Relaxed surfaces of WNbTe4 (Pmn21)

Miller indices refer to the conventional cell with roughly a = 3.6 Å, b = 6.4 Å, c = 14.1 Å. A slab's termination, or an adsorbate's site, needn't be the most stable one. Unless it was free, the lattice is the bulk crystal's, which may come from another functional.

A (001) slab (2 Nb, 8 Te and 2 W atoms), relaxed in r2SCAN+rVV10 with the first 4 atoms held:
12
Lattice="3.5462 0 0 0 6.5188 0 0 0 25.7095" pbc="T T F"
Te 0 4.293 10.84
Te 1.773 1.064 11.539
Te 1.773 4.409 14.171
Te 0 1.288 14.828
Te 0 2.126 7.393
Te 1.773 5.233 7.983
W 1.773 2.715 9.374
Nb 0 0.369 9.541
W 0 3.795 16.14
Nb 1.773 6.139 16.315
Te 1.773 2.229 17.672
Te 0 5.434 18.329

A (011) slab (4 Nb, 16 Te and 4 W atoms), relaxed in r2SCAN+rVV10 with the first 10 atoms held:
24
Lattice="3.5462 0 0 0 15.0472 0 0 0 26.8951" pbc="T T F"
W 1.773 6.831 11.565
Nb 1.773 14.262 11.797
Te 0 12.166 12.043
Te 0 1.284 12.649
Te 1.773 9.104 13.265
Te 0 6.181 13.63
Te 1.773 14.221 14.705
Te 1.773 3.229 15.177
Nb 0 8.477 15.414
W 0 1.192 15.487
Te 1.773 5.914 7.321
Te 1.773 11.646 8.457
Te 1.773 0.304 9.183
Nb 0 5.745 9.491
W 0 13.355 9.645
Te 0 8.384 10.17
Te 1.773 4.166 10.934
Te 0 11.183 16.18
Te 1.773 6.952 16.921
W 1.773 9.585 17.465
Nb 1.773 2.101 17.648
Te 0 15.02 17.951
Te 0 3.93 18.835
Te 0 9.533 19.537

A (012) slab (6 Nb, 24 Te and 6 W atoms), relaxed in r2SCAN+rVV10 with the first 19 atoms held:
36
Lattice="3.5462 0 0 0 18.8123 0 0 0 31.1858" pbc="T T F"
Te 1.773 4.11 12.089
W 1.773 10.922 12.233
Te 1.773 8.207 12.553
Te 1.773 0.11 12.907
W 0 2.272 13.02
Te 1.773 13.612 13.138
Te 0 10.949 14.397
Nb 1.773 3.759 14.831
Te 0 5.991 14.995
Te 0 16.441 15.132
Nb 0 13.688 15.375
Te 0 1.845 15.719
Te 1.773 8.628 16.789
W 1.773 15.439 16.932
Te 1.773 12.725 17.253
Te 1.773 4.628 17.606
W 0 6.79 17.719
Te 1.773 18.13 17.837
Te 0 15.467 19.096
Te 1.773 18.212 7.335
Te 1.773 14.482 7.868
W 0 16.485 8.432
Te 1.773 8.618 8.561
Nb 1.773 18.058 10.166
Te 0 1.506 10.252
Te 0 11.925 10.407
Nb 0 9.206 10.656
Te 0 16.14 11.089
Nb 1.773 8.323 19.489
Te 0 2.23 19.914
Nb 0 18.237 20.036
Te 0 10.425 20.055
Te 0 6.391 20.437
W 1.773 1.122 21.64
Te 1.773 17.259 21.942
Te 0 1.757 23.61

A (010) slab (4 Nb, 16 Te and 4 W atoms), relaxed in r2SCAN+rVV10:
24
Lattice="3.5462 0 0 0 13.5618 0 0 0 29.8845" pbc="T T F"
Te 1.773 5.718 7.176
W 0 6.687 9.006
Te 1.773 8.697 9.454
Te 1.773 1.024 10.159
Te 0 4.559 10.647
Nb 1.773 6.598 11.328
Nb 0 13.467 12.031
Te 1.773 11.427 12.649
Te 0 8.091 12.978
Te 0 1.981 13.795
Te 1.773 5.309 13.927
W 1.773 13.553 14.383
W 0 6.772 15.502
Te 0 12.09 15.958
Te 1.773 8.762 16.089
Te 1.773 1.31 16.907
Te 0 4.646 17.235
Nb 1.773 6.687 17.853
Nb 0 13.379 18.557
Te 1.773 11.34 19.238
Te 0 7.805 19.725
Te 0 1.916 20.43
W 1.773 13.468 20.879
Te 0 12.499 22.708

A (123) slab (10 Nb, 40 Te and 10 W atoms), relaxed in r2SCAN+rVV10 with the first 25 atoms held:
60
Lattice="9.6331 0 0 -1.8005 15.3542 0 0 0 26.9441" pbc="T T F"
Te 2.234 8.444 11.412
Nb 0.24 2.337 11.646
Te 4.289 15.262 11.629
Te 4.612 3.709 11.828
Nb 4.666 9.754 12.137
Te 5.839 7.253 12.254
W 7.553 9.348 12.51
Te 6.436 11.842 12.459
Te -1.739 15.232 13.088
W 4.375 1.294 13.22
Te 8.103 3.774 13.195
Te 0.294 10.672 13.172
Te -0.377 7.319 13.532
Te 1.678 14.137 13.749
Nb 7.262 1.212 13.766
Te 2.001 2.584 13.947
Nb 2.056 8.628 14.256
Te 3.228 6.128 14.374
W 4.942 8.222 14.63
Te 3.826 10.716 14.578
Te 5.283 14.107 15.207
W 1.765 0.168 15.34
Te 5.492 2.648 15.315
Te 7.316 9.547 15.291
Te 6.646 6.194 15.652
Te 1.729 2.681 7.285
Te 5.441 2.561 8.65
W -0.037 3.232 9.144
Te 4.947 9.703 9.21
Te 7.308 4.626 9.385
Te 8.61 0.861 9.534
Nb 2.784 3.152 9.729
Te -0.407 12.648 9.662
Te 8.454 8.342 10.07
Nb 7.307 10.82 10.182
Te 2.99 11.563 10.201
W 0.454 10.356 10.648
Te 2.697 0.774 10.901
Te 1.131 4.914 10.942
W 6.961 2.373 11.14
Nb 4.637 0.119 15.869
Te -0.997 13.033 15.954
Te 9.036 1.756 16.123
Nb -0.511 7.567 16.333
Te 0.758 5.023 16.455
W 2.403 7.209 16.696
Te 1.201 9.671 16.67
W 7.035 14.792 17.177
Te 2.896 1.649 17.434
Te 4.624 8.695 17.464
Te 2.592 13.131 17.619
Nb 0.18 14.558 17.892
Nb 6.501 6.616 18.242
Te 3.903 5.352 18.391
Te 4.481 15.162 18.393
W -0.28 6.118 18.568
Te 8.227 8.581 18.87
Te 7.574 4.265 19.084
Te 1.985 7.14 19.565
Te 7.84 15.107 19.661
